Relaxed structures from a DFT study of Si substituting for Al at the Σ3 (111)[1-10] symmetric tilt grain boundary in CsCl-type NiAl

They can include metastable forms and reference structures, such as a clean host or a free molecule. Learned potentials proposed many of the starting structures, and made any amorphous part.

A periodic cell (Al63Ni64Si), relaxed in r2SCAN with the first 20 atoms held:
128
Lattice="8.0999 0 0 4.05 7.0148 0 0 0 27.1272" pbc="T T T"
Al 1.012 0.585 0
Al 5.062 0.585 0
Al 3.037 4.092 0
Al 7.087 4.092 0
Ni 5.062 2.923 1.181
Ni 9.112 2.923 1.181
Ni 7.087 6.43 1.181
Ni 11.137 6.43 1.181
Al 3.037 1.754 1.759
Al 7.087 1.754 1.759
Al 5.062 5.261 1.759
Al 9.112 5.261 1.759
Al 3.037 1.754 25.368
Al 7.087 1.754 25.368
Al 5.062 5.261 25.368
Al 9.112 5.261 25.368
Ni 5.062 2.923 25.946
Ni 9.112 2.923 25.946
Ni 7.087 6.43 25.946
Ni 11.137 6.43 25.946
Ni 1.013 0.585 2.581
Ni 5.062 0.585 2.581
Ni 3.038 4.092 2.581
Ni 7.088 4.093 2.583
Al 5.067 2.926 3.524
Al 9.115 2.926 3.524
Al 7.091 6.431 3.524
Al 11.141 6.433 3.523
Ni 3.043 1.757 4.285
Ni 7.093 1.757 4.292
Ni 5.067 5.265 4.292
Ni 9.118 5.265 4.292
Al 1.02 0.589 5.111
Al 5.068 0.589 5.111
Al 3.044 4.095 5.111
Al 7.094 4.096 5.118
Ni 5.07 2.928 5.978
Ni 9.121 2.928 5.978
Ni 7.096 6.436 5.978
Ni 11.146 6.436 5.975
Al 3.045 1.759 6.781
Al 7.095 1.76 6.782
Al 5.071 5.265 6.782
Al 9.119 5.265 6.782
Ni 1.019 0.589 7.579
Ni 5.071 0.589 7.579
Ni 3.045 4.098 7.579
Ni 7.095 4.097 7.6
Al 5.069 2.928 8.449
Al 9.123 2.928 8.45
Al 7.096 6.438 8.45
Al 11.146 6.436 8.449
Ni 3.047 1.76 9.303
Ni 7.097 1.765 9.274
Ni 5.077 5.264 9.274
Ni 9.117 5.264 9.274
Al 1.005 0.581 10.025
Al 5.092 0.581 10.025
Al 3.049 4.12 10.025
Al 7.098 4.099 10.051
Ni 5.046 2.914 10.991
Ni 9.158 2.913 10.992
Ni 11.152 6.439 11.01
Ni 7.102 6.475 10.992
Si 3.053 1.763 11.685
Al 7.102 1.756 11.817
Al 5.072 5.274 11.817
Al 9.133 5.273 11.817
Ni 1.12 0.647 12.366
Ni 4.987 0.646 12.366
Ni 3.052 3.996 12.366
Ni 7.102 4.101 12.384
Al 5.073 2.929 13.577
Al 9.129 2.929 13.577
Al 7.101 6.442 13.577
Al 11.151 6.439 13.56
Ni 1.014 0.586 14.742
Ni 5.091 0.586 14.742
Ni 3.053 4.117 14.742
Ni 7.103 4.101 14.75
Al 3.052 1.762 15.313
Al 7.102 1.765 15.329
Al 5.08 5.269 15.33
Al 9.124 5.269 15.33
Ni 5.074 2.93 16.146
Ni 9.129 2.93 16.147
Ni 7.101 6.442 16.147
Ni 11.152 6.439 16.145
Al 1.024 0.592 17.087
Al 5.073 0.592 17.087
Al 3.048 4.098 17.087
Al 7.098 4.099 17.09
Ni 3.047 1.76 17.846
Ni 7.097 1.757 17.857
Ni 5.07 5.268 17.857
Ni 9.124 5.268 17.857
Al 5.071 2.928 18.678
Al 9.122 2.928 18.678
Al 7.096 6.436 18.678
Al 11.146 6.436 18.68
Ni 1.02 0.589 19.539
Ni 5.07 0.589 19.539
Ni 3.045 4.097 19.539
Ni 7.095 4.097 19.54
Al 3.045 1.759 20.343
Al 7.095 1.759 20.346
Al 5.07 5.266 20.346
Al 9.12 5.266 20.346
Ni 5.07 2.928 21.151
Ni 9.121 2.927 21.151
Ni 7.095 6.436 21.151
Ni 11.145 6.435 21.153
Al 1.019 0.588 22.013
Al 5.069 0.588 22.013
Al 3.043 4.096 22.013
Al 7.094 4.096 22.013
Ni 3.043 1.757 22.834
Ni 7.093 1.757 22.838
Ni 5.068 5.264 22.838
Ni 9.117 5.264 22.838
Al 5.066 2.925 23.603
Al 9.117 2.925 23.603
Al 7.091 6.433 23.603
Al 11.141 6.433 23.604
Ni 1.013 0.585 24.545
Ni 5.063 0.585 24.545
Ni 3.038 4.093 24.545
Ni 7.088 4.093 24.544

A periodic cell (Al63Ni64Si), relaxed in r2SCAN with the first 20 atoms held:
128
Lattice="8.0999 0 0 4.05 7.0148 0 0 0 27.1272" pbc="T T T"
Al 1.012 0.585 0
Al 5.062 0.585 0
Al 3.037 4.092 0
Al 7.087 4.092 0
Ni 5.062 2.923 1.181
Ni 9.112 2.923 1.181
Ni 7.087 6.43 1.181
Ni 11.137 6.43 1.181
Al 3.037 1.754 1.759
Al 7.087 1.754 1.759
Al 5.062 5.261 1.759
Al 9.112 5.261 1.759
Al 3.037 1.754 25.368
Al 7.087 1.754 25.368
Al 5.062 5.261 25.368
Al 9.112 5.261 25.368
Ni 5.062 2.923 25.946
Ni 9.112 2.923 25.946
Ni 7.087 6.43 25.946
Ni 11.137 6.43 25.946
Ni 1.013 0.585 2.583
Ni 5.063 0.585 2.583
Ni 3.038 4.092 2.584
Ni 7.088 4.092 2.584
Al 5.066 2.925 3.531
Al 9.116 2.923 3.525
Al 7.089 6.434 3.525
Al 11.143 6.434 3.525
Ni 3.039 1.755 4.3
Ni 7.097 1.755 4.3
Ni 5.068 5.269 4.3
Ni 9.117 5.265 4.28
Al 1.018 0.589 5.133
Al 5.068 0.591 5.114
Al 3.045 4.095 5.114
Al 7.092 4.095 5.114
Ni 5.07 2.928 5.996
Ni 9.12 2.924 5.976
Ni 7.091 6.438 5.976
Ni 11.149 6.438 5.976
Al 3.043 1.758 6.795
Al 7.096 1.758 6.795
Al 5.07 5.268 6.795
Al 9.12 5.266 6.766
Ni 5.069 0.588 7.581
Ni 3.044 4.097 7.581
Ni 7.095 4.097 7.582
Ni 1.019 0.589 7.667
Al 9.121 2.942 8.441
Al 7.108 6.429 8.441
Al 11.133 6.428 8.441
Al 5.071 2.928 8.468
Ni 2.988 1.726 9.314
Ni 7.154 1.726 9.314
Ni 5.072 5.334 9.314
Ni 9.121 5.267 9.251
Si 1.023 0.591 10.035
Al 5.073 0.595 10.031
Al 3.051 4.097 10.031
Al 7.095 4.097 10.031
Ni 5.076 2.932 10.982
Ni 9.126 2.891 10.959
Ni 7.066 6.459 10.959
Ni 11.187 6.46 10.959
Al 3.068 1.772 11.835
Al 7.085 1.772 11.835
Al 5.077 5.252 11.835
Al 9.127 5.27 11.765
Ni 1.027 0.594 12.304
Ni 5.077 0.581 12.371
Ni 3.041 4.108 12.37
Ni 7.113 4.108 12.371
Al 5.075 2.931 13.567
Al 9.126 2.937 13.551
Al 7.105 6.436 13.551
Al 11.146 6.436 13.551
Ni 1.027 0.594 14.701
Ni 5.077 0.596 14.736
Ni 3.054 4.1 14.736
Ni 7.1 4.1 14.736
Al 3.049 1.761 15.316
Al 7.104 1.761 15.315
Al 5.077 5.272 15.315
Al 9.126 5.27 15.313
Ni 5.076 2.932 16.138
Ni 9.126 2.931 16.131
Ni 7.1 6.439 16.131
Ni 11.152 6.439 16.132
Al 1.023 0.592 17.063
Al 5.073 0.591 17.079
Al 3.048 4.099 17.079
Al 7.098 4.099 17.08
Ni 3.045 1.759 17.846
Ni 7.098 1.759 17.846
Ni 5.072 5.269 17.846
Ni 9.122 5.267 17.847
Al 5.071 2.928 18.671
Al 9.121 2.928 18.668
Al 7.096 6.436 18.668
Al 11.146 6.436 18.668
Ni 1.019 0.589 19.527
Ni 5.069 0.589 19.533
Ni 3.044 4.097 19.533
Ni 7.095 4.097 19.533
Al 3.044 1.758 20.339
Al 7.095 1.758 20.339
Al 5.07 5.266 20.339
Al 9.12 5.266 20.34
Ni 5.07 2.928 21.146
Ni 9.12 2.928 21.146
Ni 7.095 6.435 21.146
Ni 11.145 6.435 21.146
Al 1.018 0.589 22.007
Al 5.068 0.588 22.008
Al 3.043 4.096 22.008
Al 7.093 4.096 22.008
Ni 3.042 1.757 22.832
Ni 7.093 1.757 22.832
Ni 5.067 5.265 22.832
Ni 9.117 5.265 22.835
Al 5.066 2.925 23.601
Al 9.116 2.925 23.601
Al 7.09 6.433 23.601
Al 11.141 6.433 23.601
Ni 1.013 0.585 24.543
Ni 5.063 0.585 24.543
Ni 3.038 4.093 24.542
Ni 7.088 4.093 24.542

A periodic cell (Al63Ni64Si), relaxed in r2SCAN with the first 20 atoms held:
128
Lattice="8.0999 0 0 4.05 7.0148 0 0 0 27.1272" pbc="T T T"
Al 1.012 0.585 0
Al 5.062 0.585 0
Al 3.037 4.092 0
Al 7.087 4.092 0
Ni 5.062 2.923 1.181
Ni 9.112 2.923 1.181
Ni 7.087 6.43 1.181
Ni 11.137 6.43 1.181
Al 3.037 1.754 1.759
Al 7.087 1.754 1.759
Al 5.062 5.261 1.759
Al 9.112 5.261 1.759
Al 3.037 1.754 25.368
Al 7.087 1.754 25.368
Al 5.062 5.261 25.368
Al 9.112 5.261 25.368
Ni 5.062 2.923 25.946
Ni 9.112 2.923 25.946
Ni 7.087 6.43 25.946
Ni 11.137 6.43 25.946
Ni 1.013 0.585 2.584
Ni 5.063 0.585 2.583
Ni 3.038 4.093 2.583
Ni 7.088 4.093 2.583
Al 5.066 2.925 3.525
Al 9.116 2.926 3.526
Al 7.092 6.432 3.526
Al 11.14 6.432 3.526
Ni 3.043 1.757 4.29
Ni 7.092 1.757 4.29
Ni 5.067 5.264 4.29
Ni 9.117 5.264 4.295
Al 1.018 0.588 5.115
Al 5.068 0.588 5.117
Al 3.043 4.096 5.117
Al 7.094 4.096 5.118
Ni 5.07 2.928 5.977
Ni 9.12 2.929 5.981
Ni 7.097 6.434 5.981
Ni 11.144 6.434 5.981
Al 3.045 1.758 6.781
Al 7.095 1.758 6.781
Al 5.07 5.266 6.781
Al 9.12 5.266 6.791
Ni 1.02 0.589 7.587
Ni 5.07 0.592 7.595
Ni 3.047 4.095 7.595
Ni 7.093 4.095 7.595
Al 5.071 2.928 8.459
Al 9.121 2.93 8.456
Al 7.098 6.434 8.456
Al 11.144 6.434 8.456
Ni 3.048 1.76 9.262
Ni 7.095 1.76 9.263
Ni 5.072 5.264 9.263
Ni 9.122 5.266 9.291
Al 1.023 0.591 10.037
Al 5.073 0.592 10.048
Al 3.049 4.098 10.048
Al 7.097 4.098 10.048
Ni 5.076 2.931 11.026
Ni 9.126 2.939 10.996
Ni 7.108 6.434 10.996
Ni 11.144 6.434 10.996
Al 3.038 1.754 11.783
Al 7.114 1.755 11.784
Al 5.077 5.284 11.784
Al 9.126 5.269 11.835
Ni 1.026 0.593 12.383
Ni 5.077 0.641 12.394
Ni 3.093 4.076 12.394
Ni 7.06 4.076 12.395
Si 5.074 2.93 13.563
Al 9.125 2.924 13.563
Al 7.094 6.441 13.563
Al 11.156 6.441 13.563
Ni 1.026 0.593 14.745
Ni 5.076 0.641 14.733
Ni 3.093 4.077 14.733
Ni 7.06 4.077 14.732
Al 3.038 1.755 15.344
Al 7.114 1.755 15.343
Al 5.076 5.285 15.343
Al 9.125 5.269 15.292
Ni 5.076 2.931 16.101
Ni 9.126 2.94 16.131
Ni 7.108 6.434 16.131
Ni 11.143 6.434 16.131
Al 1.022 0.591 17.09
Al 5.072 0.592 17.079
Al 3.048 4.098 17.079
Al 7.097 4.098 17.079
Ni 9.121 5.267 17.835
Ni 3.047 1.76 17.865
Ni 7.094 1.761 17.864
Ni 5.071 5.265 17.864
Al 5.071 2.928 18.668
Al 9.12 2.93 18.671
Al 7.097 6.434 18.671
Al 11.143 6.435 18.671
Ni 1.019 0.589 19.54
Ni 5.069 0.592 19.532
Ni 3.047 4.096 19.532
Ni 7.092 4.095 19.532
Al 3.045 1.759 20.346
Al 7.094 1.759 20.346
Al 5.069 5.266 20.346
Al 9.119 5.266 20.336
Ni 9.12 2.929 21.146
Ni 7.096 6.434 21.146
Ni 11.143 6.435 21.146
Ni 5.07 2.928 21.15
Al 1.018 0.589 22.012
Al 5.068 0.588 22.009
Al 3.043 4.096 22.009
Al 7.093 4.096 22.009
Ni 3.043 1.757 22.837
Ni 7.092 1.757 22.837
Ni 5.067 5.264 22.837
Ni 9.117 5.264 22.832
Al 5.066 2.925 23.602
Al 9.116 2.926 23.601
Al 7.091 6.432 23.601
Al 11.14 6.432 23.601
Ni 1.013 0.585 24.543
Ni 5.063 0.585 24.544
Ni 3.038 4.093 24.544
Ni 7.088 4.093 24.544

A slab (Al63Ni64Si), relaxed in r2SCAN with the first 20 atoms held:
128
Lattice="8.0999 0 0 4.05 7.0148 0 0 0 38.69" pbc="T T F"
Al 3.035 1.76 18.097
Al 7.085 1.76 18.097
Al 5.06 5.267 18.097
Al 9.11 5.267 18.097
Ni 5.06 2.929 18.69
Ni 9.11 2.929 18.69
Ni 7.085 6.436 18.69
Ni 11.135 6.436 18.69
Al 1.01 0.59 19.867
Al 5.06 0.59 19.867
Al 3.035 4.098 19.867
Al 7.085 4.098 19.867
Ni 5.06 2.929 21.057
Ni 9.11 2.929 21.057
Ni 7.085 6.436 21.057
Ni 11.135 6.436 21.057
Al 3.035 1.76 21.625
Al 7.085 1.76 21.625
Al 5.06 5.267 21.625
Al 9.11 5.267 21.625
Al 5.05 2.92 6.522
Al 9.1 2.92 6.522
Al 7.075 6.427 6.522
Al 11.125 6.427 6.522
Ni 1 0.578 7.365
Ni 5.05 0.578 7.365
Ni 3.025 4.086 7.365
Ni 7.075 4.086 7.365
Al 3.026 1.748 8.04
Al 7.076 1.748 8.04
Al 5.051 5.256 8.04
Al 9.101 5.256 8.04
Ni 5.051 2.917 8.955
Ni 9.101 2.917 8.955
Ni 7.076 6.425 8.955
Ni 11.126 6.424 8.955
Al 1.002 0.581 9.781
Al 5.052 0.581 9.781
Al 3.027 4.088 9.781
Al 7.077 4.088 9.781
Ni 3.027 1.751 10.591
Ni 7.077 1.751 10.591
Ni 5.052 5.259 10.591
Ni 9.102 5.258 10.591
Al 5.053 2.92 11.422
Al 9.103 2.92 11.422
Al 7.078 6.428 11.422
Al 11.128 6.428 11.422
Ni 1.004 0.585 12.27
Ni 5.054 0.585 12.27
Ni 3.029 4.093 12.27
Ni 7.079 4.093 12.27
Al 3.029 1.754 13.082
Al 7.079 1.754 13.083
Al 5.054 5.261 13.083
Al 9.104 5.261 13.083
Ni 5.054 2.922 13.886
Ni 9.104 2.922 13.886
Ni 7.079 6.429 13.886
Ni 11.129 6.429 13.886
Al 1.006 0.586 14.75
Al 5.056 0.586 14.75
Al 3.031 4.093 14.75
Al 7.081 4.093 14.75
Ni 3.031 1.756 15.567
Ni 7.081 1.755 15.568
Ni 5.056 5.263 15.568
Ni 9.106 5.263 15.568
Al 5.057 2.925 16.341
Al 9.107 2.925 16.341
Al 7.082 6.433 16.341
Al 11.132 6.433 16.341
Ni 1.009 0.59 17.282
Ni 5.059 0.59 17.282
Ni 3.034 4.097 17.282
Ni 7.084 4.097 17.281
Ni 1.01 0.589 22.46
Ni 5.06 0.589 22.46
Ni 3.035 4.097 22.46
Ni 7.085 4.097 22.461
Al 5.06 2.925 23.398
Al 9.111 2.925 23.398
Al 7.085 6.434 23.398
Al 11.135 6.433 23.397
Ni 3.035 1.755 24.159
Ni 7.085 1.755 24.158
Ni 5.061 5.263 24.157
Ni 9.11 5.263 24.157
Al 1.011 0.586 24.99
Al 5.06 0.586 24.99
Al 3.036 4.092 24.989
Al 7.085 4.093 24.991
Ni 5.059 2.923 25.848
Ni 9.112 2.923 25.848
Ni 7.086 6.432 25.848
Ni 11.136 6.431 25.845
Al 3.036 1.753 26.664
Al 7.086 1.754 26.655
Al 5.061 5.26 26.654
Al 9.11 5.26 26.654
Ni 1.01 0.582 27.462
Ni 5.062 0.583 27.462
Ni 3.036 4.091 27.462
Ni 7.086 4.09 27.467
Al 5.059 2.921 28.331
Al 9.113 2.921 28.331
Al 7.086 6.431 28.331
Al 11.136 6.429 28.334
Ni 7.086 1.756 29.139
Ni 5.065 5.257 29.138
Ni 9.107 5.257 29.138
Ni 3.036 1.752 29.192
Al 0.988 0.57 29.901
Al 5.085 0.57 29.9
Al 3.036 4.118 29.9
Al 7.086 4.09 29.921
Ni 5.034 2.904 30.861
Ni 9.139 2.904 30.861
Ni 11.136 6.427 30.912
Ni 7.086 6.458 30.861
Si 3.036 1.75 31.588
Al 7.086 1.739 31.684
Al 5.052 5.264 31.684
Al 9.121 5.264 31.684
Ni 1.12 0.644 32.16
Ni 4.952 0.644 32.16
Ni 3.037 3.962 32.16
Ni 7.087 4.088 32.178

A slab (Al63Ni64Si), relaxed in r2SCAN with the first 20 atoms held:
128
Lattice="8.0999 0 0 4.05 7.0148 0 0 0 38.69" pbc="T T F"
Al 3.035 1.76 18.097
Al 7.085 1.76 18.097
Al 5.06 5.267 18.097
Al 9.11 5.267 18.097
Ni 5.06 2.929 18.69
Ni 9.11 2.929 18.69
Ni 7.085 6.436 18.69
Ni 11.135 6.436 18.69
Al 1.01 0.59 19.867
Al 5.06 0.59 19.867
Al 3.035 4.098 19.867
Al 7.085 4.098 19.867
Ni 5.06 2.929 21.057
Ni 9.11 2.929 21.057
Ni 7.085 6.436 21.057
Ni 11.135 6.436 21.057
Al 3.035 1.76 21.625
Al 7.085 1.76 21.625
Al 5.06 5.267 21.625
Al 9.11 5.267 21.625
Al 9.11 2.921 6.526
Al 7.08 6.439 6.526
Al 11.141 6.439 6.526
Si 5.06 2.928 6.644
Ni 1.01 0.585 7.347
Ni 5.06 0.63 7.347
Ni 3.072 4.072 7.347
Ni 7.048 4.072 7.346
Al 9.111 5.263 8.014
Al 3.038 1.756 8.052
Al 7.083 1.756 8.052
Al 5.061 5.26 8.052
Ni 9.11 2.924 8.947
Ni 7.087 6.43 8.947
Ni 11.134 6.43 8.947
Ni 5.06 2.923 8.978
Al 1.011 0.586 9.771
Al 5.061 0.582 9.777
Al 3.032 4.096 9.778
Al 7.089 4.096 9.777
Ni 3.036 1.756 10.602
Ni 7.086 1.756 10.602
Ni 5.061 5.265 10.602
Ni 9.111 5.263 10.58
Al 5.061 2.926 11.431
Al 9.11 2.929 11.419
Al 7.089 6.431 11.419
Al 11.132 6.431 11.419
Ni 1.01 0.59 12.253
Ni 5.06 0.588 12.272
Ni 3.034 4.098 12.272
Ni 7.087 4.098 12.272
Al 3.034 1.757 13.086
Al 7.086 1.757 13.086
Al 5.06 5.267 13.086
Al 9.11 5.266 13.082
Ni 5.06 2.926 13.886
Ni 9.11 2.927 13.884
Ni 7.086 6.433 13.884
Ni 11.134 6.433 13.884
Al 1.01 0.589 14.745
Al 5.06 0.588 14.75
Al 3.034 4.096 14.75
Al 7.085 4.096 14.75
Ni 3.034 1.757 15.569
Ni 7.085 1.757 15.569
Ni 5.06 5.266 15.569
Ni 9.11 5.265 15.572
Al 5.06 2.927 16.341
Al 9.11 2.927 16.34
Al 7.084 6.435 16.341
Al 11.135 6.435 16.341
Ni 1.01 0.59 17.281
Ni 5.06 0.59 17.28
Ni 3.035 4.098 17.28
Ni 7.085 4.098 17.28
Ni 1.01 0.59 22.461
Ni 5.06 0.59 22.461
Ni 3.035 4.097 22.462
Ni 7.085 4.097 22.462
Al 5.06 2.926 23.397
Al 9.11 2.926 23.397
Al 7.085 6.434 23.397
Al 11.135 6.434 23.397
Ni 3.035 1.756 24.157
Ni 7.085 1.756 24.157
Ni 5.06 5.264 24.157
Ni 9.11 5.264 24.157
Al 1.01 0.587 24.991
Al 5.06 0.587 24.991
Al 3.035 4.094 24.991
Al 7.085 4.094 24.991
Ni 5.06 2.926 25.845
Ni 9.11 2.926 25.845
Ni 7.085 6.433 25.845
Ni 11.135 6.433 25.845
Al 3.035 1.755 26.654
Al 7.085 1.755 26.654
Al 5.06 5.263 26.654
Al 9.11 5.263 26.654
Ni 1.01 0.586 27.468
Ni 5.06 0.586 27.468
Ni 3.035 4.093 27.468
Ni 7.085 4.093 27.468
Al 5.06 2.925 28.331
Al 9.11 2.925 28.331
Al 7.085 6.432 28.331
Al 11.135 6.432 28.331
Ni 3.035 1.755 29.137
Ni 7.085 1.755 29.137
Ni 5.06 5.262 29.137
Ni 9.11 5.262 29.137
Al 1.01 0.586 29.917
Al 5.06 0.586 29.917
Al 3.035 4.094 29.917
Al 7.085 4.094 29.917
Ni 5.06 2.923 30.858
Ni 9.11 2.923 30.858
Ni 7.085 6.431 30.858
Ni 11.135 6.431 30.858
Al 3.035 1.754 31.674
Al 7.085 1.754 31.674
Al 5.06 5.262 31.674
Al 9.11 5.262 31.673
Ni 1.01 0.585 32.184
Ni 5.06 0.585 32.184
Ni 3.035 4.093 32.184
Ni 7.085 4.093 32.184

A slab (Al63Ni64Si), relaxed in r2SCAN with the first 20 atoms held:
128
Lattice="8.0999 0 0 4.05 7.0148 0 0 0 38.69" pbc="T T F"
Al 3.035 1.76 18.097
Al 7.085 1.76 18.097
Al 5.06 5.267 18.097
Al 9.11 5.267 18.097
Ni 5.06 2.929 18.69
Ni 9.11 2.929 18.69
Ni 7.085 6.436 18.69
Ni 11.135 6.436 18.69
Al 1.01 0.59 19.867
Al 5.06 0.59 19.867
Al 3.035 4.098 19.867
Al 7.085 4.098 19.867
Ni 5.06 2.929 21.057
Ni 9.11 2.929 21.057
Ni 7.085 6.436 21.057
Ni 11.135 6.436 21.057
Al 3.035 1.76 21.625
Al 7.085 1.76 21.625
Al 5.06 5.267 21.625
Al 9.11 5.267 21.625
Al 5.051 2.921 6.522
Al 9.101 2.921 6.522
Al 7.076 6.428 6.522
Al 11.126 6.428 6.522
Ni 1.001 0.579 7.365
Ni 5.051 0.579 7.365
Ni 3.026 4.087 7.365
Ni 7.076 4.087 7.365
Al 3.026 1.749 8.039
Al 7.077 1.749 8.04
Al 5.051 5.256 8.04
Al 9.101 5.256 8.039
Ni 5.052 2.918 8.955
Ni 9.102 2.918 8.955
Ni 7.077 6.425 8.955
Ni 11.127 6.425 8.955
Al 1.002 0.581 9.781
Al 5.053 0.581 9.781
Al 3.028 4.089 9.781
Al 7.077 4.089 9.781
Ni 3.028 1.752 10.591
Ni 7.078 1.752 10.591
Ni 5.053 5.259 10.591
Ni 9.103 5.259 10.59
Al 5.054 2.921 11.422
Al 9.104 2.921 11.422
Al 7.079 6.428 11.422
Al 11.129 6.428 11.422
Ni 1.004 0.586 12.269
Ni 5.054 0.586 12.269
Ni 3.029 4.093 12.269
Ni 7.079 4.093 12.27
Al 3.03 1.754 13.082
Al 7.08 1.754 13.083
Al 5.055 5.261 13.082
Al 9.105 5.261 13.082
Ni 5.055 2.922 13.886
Ni 9.105 2.922 13.886
Ni 7.08 6.43 13.886
Ni 11.13 6.43 13.886
Al 1.006 0.586 14.75
Al 5.056 0.586 14.75
Al 3.031 4.094 14.75
Al 7.081 4.094 14.75
Ni 3.032 1.756 15.568
Ni 7.082 1.756 15.568
Ni 5.057 5.263 15.568
Ni 9.107 5.263 15.568
Al 5.058 2.926 16.341
Al 9.108 2.926 16.341
Al 7.083 6.433 16.341
Al 11.133 6.433 16.341
Ni 1.009 0.59 17.282
Ni 5.059 0.59 17.282
Ni 3.034 4.097 17.282
Ni 7.084 4.097 17.282
Ni 1.01 0.59 22.46
Ni 5.06 0.59 22.46
Ni 3.036 4.097 22.46
Ni 7.084 4.097 22.46
Al 5.06 2.926 23.402
Al 9.11 2.925 23.396
Al 7.085 6.434 23.396
Al 11.136 6.434 23.396
Ni 3.033 1.754 24.16
Ni 7.088 1.754 24.161
Ni 5.06 5.266 24.16
Ni 9.11 5.263 24.151
Al 1.01 0.586 24.999
Al 5.06 0.588 24.988
Al 3.038 4.093 24.988
Al 7.083 4.093 24.988
Ni 9.11 2.921 25.839
Ni 7.082 6.433 25.84
Ni 11.138 6.433 25.84
Ni 5.061 2.924 25.862
Al 9.11 5.261 26.638
Al 3.035 1.753 26.66
Al 7.086 1.753 26.66
Al 5.06 5.261 26.66
Ni 1.011 0.584 27.514
Ni 5.061 0.585 27.461
Ni 3.036 4.091 27.46
Ni 7.085 4.091 27.46
Al 5.061 2.923 28.348
Al 9.111 2.934 28.315
Al 7.096 6.425 28.315
Al 11.126 6.424 28.315
Ni 9.111 5.261 29.118
Ni 2.984 1.724 29.166
Ni 7.137 1.723 29.166
Ni 5.061 5.32 29.167
Si 1.011 0.585 29.862
Al 5.061 0.59 29.907
Al 3.04 4.089 29.908
Al 7.082 4.089 29.908
Ni 9.111 2.879 30.82
Ni 7.049 6.45 30.82
Ni 11.173 6.45 30.82
Ni 5.061 2.922 30.866
Al 9.111 5.26 31.62
Al 3.058 1.766 31.701
Al 7.064 1.765 31.701
Al 5.061 5.234 31.702
Ni 1.011 0.583 32.041
Ni 5.06 0.562 32.172
Ni 3.017 4.102 32.173
Ni 7.105 4.102 32.173
